Relaxed point defects in HgWO4 (C2/c)

Each is one defect in a periodic cell, named by the atoms that it adds and removes. Nearby atoms may have rearranged, and its site needn't be the most stable one. Unless it was free, the lattice is the bulk crystal's, which may come from another functional.

Nb in place of one W atom (Hg10NbO40W9, charge +2, atomic moments summing to 0.9 μB), loosely relaxed in r2SCAN:
60
Lattice="-7.6907 -3.0366 4.7091 1.684 -3.0366 9.5091 -5.6884 9.1097 -0.0303" pbc="T T T"
Nb -0.494 0.677 1.243
O -2.141 0.538 2.183
O -5.354 5.301 2.206
Hg -3.951 1.487 2.349
O -8.04 6.922 2.439
O -5.699 2.522 2.458
O 0.077 -0.57 2.62
W -7.208 1.9 3.512
W -1.563 -1.185 3.649
O -6.289 0.818 4.53
O -8.745 2.461 4.557
O -6.391 6.806 4.631
O -6.677 -2.495 4.711
Hg -4.865 -1.544 4.688
O -3.05 -0.599 4.654
Hg -4.848 4.487 4.655
O -3.369 2.185 4.819
O -6.678 3.565 4.827
O -9.074 5.245 4.8
O -0.972 0.533 4.863
W -2.493 1.159 5.926
W -8.199 4.163 5.859
O -8.069 -0.293 6.084
O -7.093 -0.8 6.897
O -9.719 3.519 6.877
O -4.013 0.585 6.972
O -1.641 2.277 6.959
O -7.348 5.238 6.95
Hg -0.212 -1.566 7.061
O -10.085 0.781 7.141
Hg -5.775 1.652 7.119
Hg -11.495 4.464 7.126
O -4.414 -2.183 7.222
O -7.662 2.469 7.205
O -4.419 3.832 7.191
O -1.955 -0.522 7.261
W -9.204 1.852 8.216
W -3.493 4.922 8.189
W -3.53 -1.109 8.282
O -8.326 0.747 9.243
O -10.755 2.457 9.238
O -5.118 5.56 9.248
O -2.625 -2.184 9.327
O -5.058 -0.529 9.333
O -2.7 3.885 9.344
Hg -6.923 4.506 9.37
Hg -1.236 1.619 9.462
O -8.71 3.532 9.548
O -5.41 -3.868 9.552
Hg -6.823 -1.551 9.603
O -3.005 0.593 9.602
O -5.413 2.263 9.603
W -10.233 4.145 10.577
W -4.532 1.174 10.653
O -11.771 3.564 11.63
O -3.662 -3.916 11.687
O -6.058 0.549 11.687
Hg -7.859 1.501 11.768
O -9.698 2.415 11.849
O -6.415 -2.239 11.984
